Relaxed structures from a DFT study of the etch step (*O)3SiH + HCl(g) → (*O)3SiCl + H2(g) (HCl replacing H) on α-cristobalite SiO2(101) with 4.9 Si-H per nm²

They can include metastable forms, forms that only their symmetry keeps from distorting, and reference structures, such as a clean host or a free molecule. Many lattices were held, and may come from another functional. Learned potentials proposed many of the starting structures, and made any amorphous part.

A slab (1 Cl, 17 H, 56 O and 32 Si atoms), relaxed in r2SCAN+rVV10 with the first 40 atoms held:
106
Lattice="12.8567 0 0 -2.0524 12.6918 0 0 0 22.5" pbc="T T F"
H 7.08 2.814 6
H 3.353 5.987 6
H -0.375 9.16 6
H 8.755 12.333 6
H 1.73 0.184 6.474
H 10.859 3.357 6.474
H 7.132 6.53 6.474
H 3.405 9.703 6.474
O 5.86 1.102 7.332
O 2.133 4.275 7.332
O 11.262 7.448 7.332
O 7.535 10.621 7.332
Si 6.589 2.542 7.355
Si 2.862 5.715 7.355
Si -0.866 8.888 7.355
Si 8.264 12.061 7.355
Si 2.254 0.295 7.843
O 9.267 0.518 7.774
Si 11.383 3.467 7.843
O 5.539 3.691 7.774
Si 7.656 6.64 7.843
O 1.812 6.864 7.774
Si 3.929 9.813 7.843
O 10.941 10.037 7.774
O 0 2.816 7.898
O 9.129 5.989 7.898
O 5.402 9.162 7.898
O 1.675 12.335 7.898
Si 5.232 0.017 8.345
O 2.383 1.84 8.29
Si 1.505 3.19 8.345
O 11.512 5.013 8.29
Si 10.634 6.363 8.345
O 7.785 8.186 8.29
Si 6.907 9.536 8.345
O 4.058 11.358 8.29
O 7.806 2.577 8.414
O 4.078 5.75 8.414
O 0.351 8.923 8.414
O 9.481 12.096 8.414
Si 9.104 1.72 8.844
Si 5.376 4.892 8.844
Si 1.65 8.065 8.847
Si 10.779 11.238 8.845
O 10.409 2.673 8.867
O 6.681 5.846 8.867
O 2.954 9.02 8.866
O -0.773 12.192 8.867
O 5.267 0.646 9.835
O 1.537 3.813 9.837
O 10.666 6.988 9.837
O 6.943 10.164 9.835
O 8.897 1.125 10.329
O 5.167 4.294 10.327
O 1.45 7.471 10.332
O 10.567 10.644 10.328
Si 4.684 0.367 11.313
O 0.21 2.115 11.325
Si 0.967 3.544 11.322
O 9.344 5.281 11.317
Si 10.096 6.712 11.321
O 5.618 8.448 11.301
Si 6.371 9.877 11.315
O 1.873 11.632 11.296
O 3.652 1.535 11.726
O -0.068 4.714 11.727
O 9.055 7.877 11.727
O 5.323 11.039 11.724
Si 9.501 1.282 11.82
Si 5.773 4.45 11.817
Si 2.049 7.636 11.826
Si -1.687 10.799 11.82
O 10.965 0.609 11.91
O 7.239 3.777 11.896
O 3.514 6.963 11.921
O -0.223 10.125 11.901
O 5.925 6.003 12.238
O 2.197 9.194 12.234
O -1.534 12.353 12.243
Si 12.475 1.004 12.347
O 9.647 2.833 12.251
Si 8.745 4.177 12.341
Si 5.03 7.35 12.341
Si 1.286 10.53 12.332
O 5.881 0.38 12.404
O 2.167 3.57 12.406
O 11.294 6.741 12.406
O 7.561 9.907 12.408
O 8.501 0.513 12.832
Si 3.485 2.722 12.824
O 4.783 3.688 12.837
Si -0.239 5.9 12.825
O 1.05 6.877 12.84
Si 8.885 9.064 12.825
O 10.175 10.04 12.837
Si 5.157 12.237 12.804
H 12.519 1.516 13.724
H 8.781 4.696 13.716
H 5.101 7.875 13.71
H 1.332 11.065 13.699
H 3.309 2.174 14.171
H -0.414 5.352 14.172
H 8.709 8.519 14.174
H 4.985 11.691 14.159
H 3.873 10.228 15.1
Cl 3.202 9.367 15.771

A slab (1 Cl, 17 H, 56 O and 32 Si atoms), relaxed in r2SCAN+rVV10 with the first 40 atoms held:
106
Lattice="12.8567 0 0 -2.0524 12.6918 0 0 0 22.5" pbc="T T F"
H 7.08 2.814 6
H 3.353 5.987 6
H -0.375 9.16 6
H 8.755 12.333 6
H 1.73 0.184 6.474
H 10.859 3.357 6.474
H 7.132 6.53 6.474
H 3.405 9.703 6.474
O 5.86 1.102 7.332
O 2.133 4.275 7.332
O 11.262 7.448 7.332
O 7.535 10.621 7.332
Si 6.589 2.542 7.355
Si 2.862 5.715 7.355
Si -0.866 8.888 7.355
Si 8.264 12.061 7.355
Si 2.254 0.295 7.843
O 9.267 0.518 7.774
Si 11.383 3.467 7.843
O 5.539 3.691 7.774
Si 7.656 6.64 7.843
O 1.812 6.864 7.774
Si 3.929 9.813 7.843
O 10.941 10.037 7.774
O 0 2.816 7.898
O 9.129 5.989 7.898
O 5.402 9.162 7.898
O 1.675 12.335 7.898
Si 5.232 0.017 8.345
O 2.383 1.84 8.29
Si 1.505 3.19 8.345
O 11.512 5.013 8.29
Si 10.634 6.363 8.345
O 7.785 8.186 8.29
Si 6.907 9.536 8.345
O 4.058 11.358 8.29
O 7.806 2.577 8.414
O 4.078 5.75 8.414
O 0.351 8.923 8.414
O 9.481 12.096 8.414
Si 9.104 1.72 8.846
Si 5.377 4.893 8.845
Si 1.649 8.065 8.846
Si 10.779 11.238 8.845
O 10.409 2.673 8.867
O 6.681 5.847 8.867
O 2.954 9.02 8.866
O -0.773 12.193 8.867
O 5.26 0.644 9.835
O 1.539 3.817 9.835
O 10.665 6.99 9.836
O 6.946 10.16 9.835
O 8.898 1.13 10.334
O 5.171 4.299 10.33
O 1.446 7.472 10.331
O 10.573 10.646 10.33
Si 4.698 0.379 11.322
O 0.223 2.113 11.322
Si 0.972 3.547 11.321
O 9.349 5.285 11.319
Si 10.098 6.717 11.321
O 5.609 8.473 11.331
Si 6.378 9.893 11.319
O 1.905 11.636 11.345
O 3.663 1.545 11.735
O -0.071 4.71 11.725
O 9.057 7.882 11.73
O 5.343 11.078 11.695
Si 9.509 1.288 11.823
Si 5.777 4.465 11.819
Si 2.049 7.63 11.823
Si -1.676 10.801 11.82
O 10.974 0.618 11.902
O 7.242 3.792 11.905
O 3.515 6.959 11.906
O -0.207 10.134 11.897
O 5.929 6.02 12.237
O 2.199 9.182 12.249
O -1.527 12.355 12.245
Si 12.484 1.007 12.345
O 9.648 2.838 12.257
Si 8.75 4.185 12.35
O 5.918 0.425 12.387
O 2.173 3.579 12.404
O 11.3 6.746 12.403
Si 5.022 7.358 12.352
O 7.577 9.926 12.4
Si 1.298 10.524 12.358
O 8.523 0.512 12.842
Si 3.49 2.735 12.829
O 4.786 3.705 12.842
Si -0.24 5.897 12.823
O 1.055 6.866 12.839
Si 8.89 9.072 12.825
O 10.19 10.037 12.838
Si 5.171 12.257 12.783
H 12.525 1.522 13.721
H 8.795 4.708 13.721
H 5.065 7.863 13.73
H 1.323 11.031 13.736
H 3.314 2.192 14.177
H -0.42 5.35 14.17
H 8.708 8.53 14.173
H 6.661 2.561 14.591
Cl 4.89 11.45 14.622
H 7.166 2.23 15.029

A slab (1 Cl, 17 H, 56 O and 32 Si atoms), relaxed in r2SCAN+rVV10 with the first 40 atoms held:
106
Lattice="12.8567 0 0 -2.0524 12.6918 0 0 0 22.5" pbc="T T F"
H 7.08 2.814 6
H 3.353 5.987 6
H -0.375 9.16 6
H 8.755 12.333 6
H 1.73 0.184 6.474
H 10.859 3.357 6.474
H 7.132 6.53 6.474
H 3.405 9.703 6.474
O 5.86 1.102 7.332
O 2.133 4.275 7.332
O 11.262 7.448 7.332
O 7.535 10.621 7.332
Si 6.589 2.542 7.355
Si 2.862 5.715 7.355
Si -0.866 8.888 7.355
Si 8.264 12.061 7.355
Si 2.254 0.295 7.843
O 9.267 0.518 7.774
Si 11.383 3.467 7.843
O 5.539 3.691 7.774
Si 7.656 6.64 7.843
O 1.812 6.864 7.774
Si 3.929 9.813 7.843
O 10.941 10.037 7.774
O 0 2.816 7.898
O 9.129 5.989 7.898
O 5.402 9.162 7.898
O 1.675 12.335 7.898
Si 5.232 0.017 8.345
O 2.383 1.84 8.29
Si 1.505 3.19 8.345
O 11.512 5.013 8.29
Si 10.634 6.363 8.345
O 7.785 8.186 8.29
Si 6.907 9.536 8.345
O 4.058 11.358 8.29
O 7.806 2.577 8.414
O 4.078 5.75 8.414
O 0.351 8.923 8.414
O 9.481 12.096 8.414
Si 9.104 1.72 8.844
Si 5.376 4.892 8.845
Si 1.649 8.065 8.845
Si 10.779 11.238 8.846
O 10.409 2.672 8.869
O 6.682 5.846 8.867
O 2.954 9.02 8.867
O -0.773 12.192 8.866
O 5.265 0.648 9.833
O 1.54 3.817 9.835
O 10.664 6.988 9.836
O 6.943 10.163 9.834
O 8.896 1.125 10.332
O 5.169 4.296 10.33
O 1.447 7.47 10.33
O 10.575 10.646 10.33
Si 4.719 0.371 11.324
O 0.248 2.09 11.313
Si 0.981 3.53 11.321
O 9.364 5.267 11.316
Si 10.104 6.706 11.323
O 5.642 8.445 11.322
Si 6.391 9.876 11.322
O 1.942 11.62 11.341
O 3.671 1.521 11.747
O -0.069 4.684 11.737
O 9.055 7.857 11.743
O 5.34 11.036 11.731
Si 9.525 1.278 11.81
Si 5.782 4.447 11.818
Si 2.059 7.615 11.819
Si -1.663 10.785 11.818
O 10.991 0.615 11.89
O 7.249 3.774 11.888
O 3.529 6.947 11.89
O -0.187 10.131 11.872
O 5.937 5.998 12.247
Si 12.503 0.995 12.349
O 9.648 2.822 12.263
Si 8.753 4.172 12.342
Si 5.035 7.341 12.342
O 2.211 9.165 12.254
Si 1.315 10.512 12.346
O -1.521 12.335 12.26
O 5.946 0.424 12.382
O 2.186 3.568 12.399
O 11.313 6.734 12.397
O 7.598 9.92 12.395
O 8.566 0.47 12.847
Si 3.498 2.719 12.832
O 4.798 3.682 12.841
Si -0.231 5.882 12.824
O 1.072 6.842 12.834
Si 8.904 9.058 12.834
O 10.223 9.993 12.829
Si 5.175 12.229 12.816
H 12.541 1.53 13.715
H 8.784 4.693 13.715
H 5.067 7.858 13.717
H 1.335 11.021 13.725
H 3.313 2.184 14.183
H -0.412 5.346 14.176
H 8.714 8.518 14.181
H 4.991 11.703 14.17
H 7.685 12.425 14.282
Cl 8.447 11.953 15.21

A slab (1 Cl, 17 H, 56 O and 32 Si atoms), relaxed in r2SCAN+rVV10 with the first 40 atoms held:
106
Lattice="12.8567 0 0 -2.0524 12.6918 0 0 0 22.5" pbc="T T F"
H 7.08 2.814 6
H 3.353 5.987 6
H -0.375 9.16 6
H 8.755 12.333 6
H 1.73 0.184 6.474
H 10.859 3.357 6.474
H 7.132 6.53 6.474
H 3.405 9.703 6.474
O 5.86 1.102 7.332
O 2.133 4.275 7.332
O 11.262 7.448 7.332
O 7.535 10.621 7.332
Si 6.589 2.542 7.355
Si 2.862 5.715 7.355
Si -0.866 8.888 7.355
Si 8.264 12.061 7.355
Si 2.254 0.295 7.843
O 9.267 0.518 7.774
Si 11.383 3.467 7.843
O 5.539 3.691 7.774
Si 7.656 6.64 7.843
O 1.812 6.864 7.774
Si 3.929 9.813 7.843
O 10.941 10.037 7.774
O 0 2.816 7.898
O 9.129 5.989 7.898
O 5.402 9.162 7.898
O 1.675 12.335 7.898
Si 5.232 0.017 8.345
O 2.383 1.84 8.29
Si 1.505 3.19 8.345
O 11.512 5.013 8.29
Si 10.634 6.363 8.345
O 7.785 8.186 8.29
Si 6.907 9.536 8.345
O 4.058 11.358 8.29
O 7.806 2.577 8.414
O 4.078 5.75 8.414
O 0.351 8.923 8.414
O 9.481 12.096 8.414
Si 9.104 1.721 8.844
Si 5.377 4.893 8.846
Si 1.649 8.066 8.845
Si 10.779 11.238 8.845
O 10.41 2.672 8.868
O 6.681 5.847 8.866
O 2.954 9.02 8.867
O -0.773 12.192 8.867
O 5.263 0.643 9.836
O 1.537 3.812 9.837
O 10.672 6.996 9.832
O 6.947 10.158 9.837
O 8.895 1.131 10.334
O 5.176 4.298 10.331
O 1.441 7.472 10.329
O 10.566 10.645 10.329
Si 4.69 0.372 11.319
O 0.21 2.109 11.318
Si 0.966 3.539 11.321
O 9.341 5.277 11.282
Si 10.093 6.709 11.31
O 5.599 8.469 11.321
Si 6.375 9.886 11.319
O 1.887 11.632 11.321
O 3.655 1.539 11.728
O -0.076 4.705 11.723
O 9.05 7.872 11.722
O 5.351 11.073 11.711
Si 9.503 1.3 11.82
Si 5.772 4.461 11.826
Si 2.039 7.628 11.822
Si -1.687 10.797 11.82
O 10.96 0.618 11.918
O 7.239 3.792 11.92
O 3.505 6.957 11.909
O -0.219 10.131 11.898
O 5.92 6.018 12.24
O 2.191 9.183 12.245
O -1.542 12.35 12.249
Si 12.476 1.007 12.35
O 9.642 2.846 12.264
Si 8.749 4.201 12.344
Si 5.014 7.356 12.346
Si 1.289 10.525 12.343
O 5.894 0.399 12.4
O 2.161 3.566 12.408
O 11.284 6.729 12.404
O 7.568 9.906 12.41
Si 3.484 2.726 12.828
O 4.773 3.703 12.838
Si -0.248 5.891 12.823
O 1.042 6.868 12.836
Si 8.887 9.055 12.824
O 10.181 10.028 12.835
Si 5.154 12.241 12.815
O 8.501 0.542 12.853
H 12.523 1.526 13.723
H 8.816 4.759 13.698
H 5.059 7.871 13.721
H 1.328 11.041 13.718
H 3.311 2.177 14.175
H -0.418 5.344 14.171
H 8.712 8.507 14.17
H 4.992 11.693 14.164
H 8.382 1.508 14.551
Cl 8.072 2.205 15.592

A slab (1 Cl, 17 H, 56 O and 32 Si atoms), relaxed in r2SCAN+rVV10 with the first 40 atoms held:
106
Lattice="12.8567 0 0 -2.0524 12.6918 0 0 0 22.5" pbc="T T F"
H 7.08 2.814 6
H 3.353 5.987 6
H -0.375 9.16 6
H 8.755 12.333 6
H 1.73 0.184 6.474
H 10.859 3.357 6.474
H 7.132 6.53 6.474
H 3.405 9.703 6.474
O 5.86 1.102 7.332
O 2.133 4.275 7.332
O 11.262 7.448 7.332
O 7.535 10.621 7.332
Si 6.589 2.542 7.355
Si 2.862 5.715 7.355
Si -0.866 8.888 7.355
Si 8.264 12.061 7.355
Si 2.254 0.295 7.843
O 9.267 0.518 7.774
Si 11.383 3.467 7.843
O 5.539 3.691 7.774
Si 7.656 6.64 7.843
O 1.812 6.864 7.774
Si 3.929 9.813 7.843
O 10.941 10.037 7.774
O 0 2.816 7.898
O 9.129 5.989 7.898
O 5.402 9.162 7.898
O 1.675 12.335 7.898
Si 5.232 0.017 8.345
O 2.383 1.84 8.29
Si 1.505 3.19 8.345
O 11.512 5.013 8.29
Si 10.634 6.363 8.345
O 7.785 8.186 8.29
Si 6.907 9.536 8.345
O 4.058 11.358 8.29
O 7.806 2.577 8.414
O 4.078 5.75 8.414
O 0.351 8.923 8.414
O 9.481 12.096 8.414
Si 9.104 1.719 8.845
Si 5.377 4.892 8.845
Si 1.65 8.068 8.845
Si 10.778 11.238 8.844
O 10.409 2.674 8.867
O 6.681 5.846 8.867
O 2.955 9.02 8.867
O -0.773 12.19 8.867
O 5.267 0.64 9.837
O 1.538 3.813 9.837
O 10.67 6.984 9.838
O 6.943 10.162 9.835
O 8.898 1.12 10.328
O 5.166 4.289 10.325
O 1.449 7.498 10.341
O 10.561 10.639 10.325
Si 4.709 0.338 11.32
O 0.234 2.08 11.306
Si 0.979 3.515 11.321
O 9.366 5.254 11.31
Si 10.109 6.69 11.322
O 5.649 8.423 11.299
Si 6.385 9.864 11.319
O 1.926 11.583 11.294
O 3.652 1.48 11.747
O -0.069 4.669 11.743
O 9.061 7.844 11.742
O 5.331 11.011 11.744
Si 9.508 1.26 11.819
Si 5.781 4.426 11.814
Si 2.051 7.612 11.834
Si -1.682 10.78 11.811
O 10.977 0.593 11.889
O 7.251 3.762 11.879
O 3.526 6.967 11.908
O -0.21 10.112 11.864
Si 12.485 0.984 12.336
O 9.654 2.81 12.258
Si 8.756 4.156 12.336
O 5.923 5.976 12.25
Si 5.047 7.334 12.339
O 2.177 9.158 12.336
Si 1.282 10.523 12.334
O -1.527 12.328 12.251
O 5.908 0.365 12.402
O 2.184 3.539 12.398
O 11.313 6.718 12.401
O 7.587 9.894 12.4
O 8.522 0.483 12.831
Si 3.495 2.686 12.828
O 4.799 3.644 12.827
Si -0.235 5.863 12.832
O 1.07 6.822 12.837
Si 8.899 9.041 12.83
O 10.201 10.003 12.833
Si 5.171 12.209 12.832
H 12.523 1.509 13.707
H 8.783 4.682 13.707
H 5.105 7.865 13.707
H 1.296 11.08 13.694
H 3.314 2.158 14.182
H -0.415 5.329 14.184
H 8.719 8.508 14.182
H 4.992 11.676 14.184
H 2.65 8.998 14.385
Cl 2.848 8.909 15.652

A slab (1 Cl, 17 H, 56 O and 32 Si atoms), relaxed in r2SCAN+rVV10 with the first 40 atoms held:
106
Lattice="12.8567 0 0 -2.0524 12.6918 0 0 0 22.5" pbc="T T F"
H 7.08 2.814 6
H 3.353 5.987 6
H -0.375 9.16 6
H 8.755 12.333 6
H 1.73 0.184 6.474
H 10.859 3.357 6.474
H 7.132 6.53 6.474
H 3.405 9.703 6.474
O 5.86 1.102 7.332
O 2.133 4.275 7.332
O 11.262 7.448 7.332
O 7.535 10.621 7.332
Si 6.589 2.542 7.355
Si 2.862 5.715 7.355
Si -0.866 8.888 7.355
Si 8.264 12.061 7.355
Si 2.254 0.295 7.843
O 9.267 0.518 7.774
Si 11.383 3.467 7.843
O 5.539 3.691 7.774
Si 7.656 6.64 7.843
O 1.812 6.864 7.774
Si 3.929 9.813 7.843
O 10.941 10.037 7.774
O 0 2.816 7.898
O 9.129 5.989 7.898
O 5.402 9.162 7.898
O 1.675 12.335 7.898
Si 5.232 0.017 8.345
O 2.383 1.84 8.29
Si 1.505 3.19 8.345
O 11.512 5.013 8.29
Si 10.634 6.363 8.345
O 7.785 8.186 8.29
Si 6.907 9.536 8.345
O 4.058 11.358 8.29
O 7.806 2.577 8.414
O 4.078 5.75 8.414
O 0.351 8.923 8.414
O 9.481 12.096 8.414
Si 9.104 1.72 8.844
Si 5.376 4.893 8.845
Si 1.649 8.065 8.845
Si 10.779 11.238 8.845
O 10.409 2.674 8.867
O 6.682 5.846 8.867
O 2.954 9.019 8.867
O -0.773 12.192 8.867
O 5.267 0.64 9.839
O 1.535 3.817 9.835
O 10.667 6.989 9.836
O 6.944 10.16 9.837
O 8.898 1.127 10.329
O 5.168 4.298 10.329
O 1.442 7.472 10.329
O 10.571 10.644 10.33
Si 4.682 0.368 11.317
O 0.212 2.116 11.321
Si 0.966 3.547 11.32
O 9.34 5.288 11.317
Si 10.096 6.717 11.319
O 5.614 8.454 11.315
Si 6.373 9.881 11.318
O 1.875 11.631 11.309
O 3.652 1.538 11.726
O -0.074 4.713 11.725
O 9.056 7.884 11.723
O 5.331 11.051 11.717
Si 9.503 1.289 11.819
Si 5.771 4.453 11.821
Si 2.044 7.63 11.821
Si -1.684 10.802 11.822
O 10.965 0.614 11.91
O 7.238 3.784 11.902
O 3.51 6.958 11.905
O -0.22 10.127 11.909
O 9.649 2.841 12.246
O 5.92 6.007 12.246
O 2.195 9.185 12.242
O -1.533 12.356 12.242
Si 12.477 1.008 12.346
Si 8.746 4.183 12.343
Si 5.019 7.349 12.343
Si 1.289 10.525 12.342
O 5.878 0.381 12.413
O 2.168 3.578 12.4
O 11.294 6.745 12.405
O 7.564 9.912 12.41
O 8.5 0.527 12.832
Si 3.481 2.725 12.827
O 4.781 3.689 12.839
Si -0.244 5.898 12.824
O 1.051 6.87 12.839
Si 8.887 9.067 12.825
O 10.177 10.043 12.839
Si 5.162 12.243 12.8
H 12.521 1.522 13.722
H 8.787 4.7 13.718
H 5.065 7.871 13.716
H 1.342 11.046 13.714
H 3.296 2.178 14.171
H -0.421 5.351 14.171
H 8.713 8.517 14.171
H 4.993 11.693 14.155
H 3.562 12.475 15.293
Cl 4.842 0.19 16.232

A slab (1 Cl, 15 H, 56 O and 32 Si atoms), relaxed in r2SCAN+rVV10 with the first 40 atoms held:
104
Lattice="12.8567 0 0 -2.0524 12.6918 0 0 0 22.5" pbc="T T F"
H 7.08 2.814 6
H 3.353 5.987 6
H -0.375 9.16 6
H 8.755 12.333 6
H 1.73 0.184 6.474
H 10.859 3.357 6.474
H 7.132 6.53 6.474
H 3.405 9.703 6.474
O 5.86 1.102 7.332
O 2.133 4.275 7.332
O 11.262 7.448 7.332
O 7.535 10.621 7.332
Si 6.589 2.542 7.355
Si 2.862 5.715 7.355
Si -0.866 8.888 7.355
Si 8.264 12.061 7.355
Si 2.254 0.295 7.843
O 9.267 0.518 7.774
Si 11.383 3.467 7.843
O 5.539 3.691 7.774
Si 7.656 6.64 7.843
O 1.812 6.864 7.774
Si 3.929 9.813 7.843
O 10.941 10.037 7.774
O 0 2.816 7.898
O 9.129 5.989 7.898
O 5.402 9.162 7.898
O 1.675 12.335 7.898
Si 5.232 0.017 8.345
O 2.383 1.84 8.29
Si 1.505 3.19 8.345
O 11.512 5.013 8.29
Si 10.634 6.363 8.345
O 7.785 8.186 8.29
Si 6.907 9.536 8.345
O 4.058 11.358 8.29
O 7.806 2.577 8.414
O 4.078 5.75 8.414
O 0.351 8.923 8.414
O 9.481 12.096 8.414
Si 9.104 1.72 8.846
Si 5.377 4.893 8.845
Si 1.65 8.066 8.845
Si 10.779 11.239 8.845
O 10.409 2.673 8.867
O 6.681 5.847 8.867
O 2.955 9.02 8.867
O -0.773 12.192 8.867
O 5.26 0.644 9.836
O 1.539 3.818 9.835
O 10.668 6.991 9.835
O 6.946 10.16 9.835
O 8.897 1.129 10.334
O 5.17 4.298 10.329
O 1.444 7.473 10.33
O 10.574 10.647 10.331
Si 4.697 0.379 11.323
O 0.221 2.115 11.32
Si 0.971 3.547 11.32
O 9.345 5.291 11.32
Si 10.099 6.721 11.32
O 5.608 8.476 11.333
Si 6.379 9.894 11.32
O 1.904 11.637 11.345
O 3.662 1.545 11.734
O -0.072 4.712 11.724
O 9.06 7.888 11.727
O 5.346 11.081 11.697
Si 9.509 1.292 11.821
Si 5.775 4.464 11.819
Si 2.049 7.63 11.822
Si -1.675 10.804 11.821
O 10.972 0.618 11.905
O 7.24 3.79 11.905
O 3.515 6.959 11.903
O -0.207 10.137 11.899
O 9.65 2.843 12.25
O 5.929 6.019 12.235
O 2.198 9.183 12.247
O -1.528 12.358 12.245
Si 12.483 1.01 12.345
Si 8.749 4.187 12.345
O 5.916 0.425 12.389
O 2.171 3.58 12.403
O 11.299 6.748 12.403
Si 5.021 7.357 12.351
O 7.577 9.928 12.402
Si 1.298 10.525 12.359
O 8.517 0.525 12.844
Si 3.489 2.735 12.828
O 4.782 3.707 12.841
Si -0.241 5.898 12.822
O 1.055 6.867 12.838
Si 8.892 9.075 12.825
O 10.19 10.042 12.84
Si 5.171 12.261 12.784
H 12.525 1.527 13.72
H 8.791 4.704 13.72
H 5.063 7.86 13.73
H 1.328 11.031 13.737
H 3.31 2.192 14.177
H -0.421 5.351 14.169
H 8.713 8.529 14.172
Cl 4.894 11.458 14.625
